Relaxed structures: Fm-3m Rh(100) on F-43m TiCoSb(100)

5 cells of Rh(100) on 2 of TiCoSb(100), with [031] along [001]; the film is strained by −2.7% and −2.7% in the plane and +2.4% along its normal. The learned potential PET-MAD placed the film on the substrate, for up to three pairs of terminations. DFT then relaxed up to 6 Å on each side of the interface, with the rest of the substrate held and the rest of the film rigid, and the same atoms of each slab alone.

The interface (Co16Rh35Sb16Ti16), relaxed in r2SCAN+rVV10:
83
Lattice="4.1292 4.1292 0 -4.1292 4.1292 0 0 0 50.4" pbc="T T F"
Co 0.001 6.198 7.371
Sb -0.003 0.21 8.403
Sb -0.001 3.927 8.409
Ti -1.872 6.199 8.658
Ti 1.872 6.199 8.655
Co -2.065 4.131 9.998
Co 2.064 4.13 9.998
Ti 0.001 0 11.406
Ti 0.001 4.132 11.406
Sb 2.065 2.064 11.478
Sb 2.061 6.194 11.477
Co 0 2.065 12.9
Co 0 6.194 12.9
Sb 0 0 14.36
Ti -2.065 2.065 14.36
Ti 2.065 2.065 14.36
Sb 0 4.129 14.36
Co -2.065 4.129 15.819
Co 2.065 4.129 15.819
Ti 0 0 17.279
Sb -2.065 2.065 17.279
Sb 2.065 2.065 17.279
Ti 0 4.129 17.279
Co 0 2.065 18.739
Co 0 6.194 18.739
Sb 0 0 20.199
Ti -2.065 2.065 20.199
Ti 2.065 2.065 20.199
Sb 0 4.129 20.199
Co -2.065 4.129 21.659
Co 2.065 4.129 21.659
Ti 0 0 23.119
Sb -2.065 2.065 23.119
Sb 2.065 2.065 23.119
Ti 0 4.129 23.119
Co 0 2.065 24.579
Co 0 6.194 24.579
Sb 0.001 0.006 26.048
Sb -0.003 4.123 26.048
Ti -2.057 6.196 26.028
Ti 2.056 6.192 26.027
Co -2.066 4.129 27.499
Co 2.063 4.129 27.481
Sb -2.003 6.193 28.921
Sb 1.999 6.195 28.921
Ti -0.005 0.04 29.018
Ti 0.002 4.089 29.018
Co -0.002 2.065 30.092
Rh -0.002 6.193 30.665
Rh 1.725 2.892 31.578
Rh -0.831 3.814 31.592
Rh -3.303 4.444 31.592
Rh 2.4 5.365 31.578
Rh -0.003 2.064 33.426
Rh -2.497 2.869 33.49
Rh 3.315 3.713 33.473
Rh 0.809 4.545 33.473
Rh -1.638 5.388 33.49
Rh 1.644 2.895 35.397
Rh -0.832 3.707 35.397
Rh -3.303 4.551 35.397
Rh 2.48 5.362 35.397
Rh -0.003 6.193 35.397
Rh -0.003 2.064 37.338
Rh -2.48 2.89 37.338
Rh 3.301 3.716 37.338
Rh 0.823 4.542 37.338
Rh -1.654 5.368 37.338
Rh 1.65 2.89 39.275
Rh -0.828 3.716 39.275
Rh -3.305 4.542 39.275
Rh 2.476 5.367 39.275
Rh -0.002 6.193 39.275
Rh -0.001 2.062 41.205
Rh -2.479 2.888 41.205
Rh 3.302 3.713 41.205
Rh 0.824 4.539 41.205
Rh -1.653 5.365 41.205
Rh 1.652 2.888 43.084
Rh -0.825 3.714 43.084
Rh -3.303 4.54 43.084
Rh 2.478 5.365 43.084
Rh 0.001 6.191 43.084

The strained slab of Fm-3m Rh(100) alone (Rh35), relaxed in r2SCAN+rVV10:
35
Lattice="4.1292 4.1292 0 -4.1292 4.1292 0 0 0 25.6" pbc="T T F"
Rh 1.647 2.889 7.054
Rh -0.83 3.715 7.053
Rh -3.306 4.542 7.054
Rh 2.475 5.367 7.053
Rh -0.003 6.193 7.053
Rh -0.006 2.063 8.935
Rh -2.483 2.889 8.934
Rh 3.298 3.715 8.933
Rh 0.82 4.541 8.933
Rh -1.657 5.367 8.935
Rh 1.645 2.891 10.866
Rh -0.833 3.717 10.866
Rh -3.31 4.543 10.866
Rh 2.47 5.368 10.866
Rh -0.007 6.194 10.866
Rh -0.007 2.066 12.801
Rh -2.484 2.892 12.801
Rh 3.296 3.718 12.801
Rh 0.819 4.544 12.801
Rh -1.659 5.37 12.801
Rh 1.646 2.892 14.737
Rh -0.832 3.718 14.737
Rh -3.309 4.544 14.737
Rh 2.471 5.37 14.737
Rh -0.006 6.195 14.737
Rh -0.006 2.064 16.667
Rh -2.483 2.89 16.667
Rh 3.298 3.715 16.667
Rh 0.82 4.541 16.667
Rh -1.657 5.367 16.667
Rh 1.648 2.89 18.547
Rh -0.829 3.716 18.547
Rh -3.307 4.542 18.547
Rh 2.474 5.367 18.547
Rh -0.003 6.193 18.547
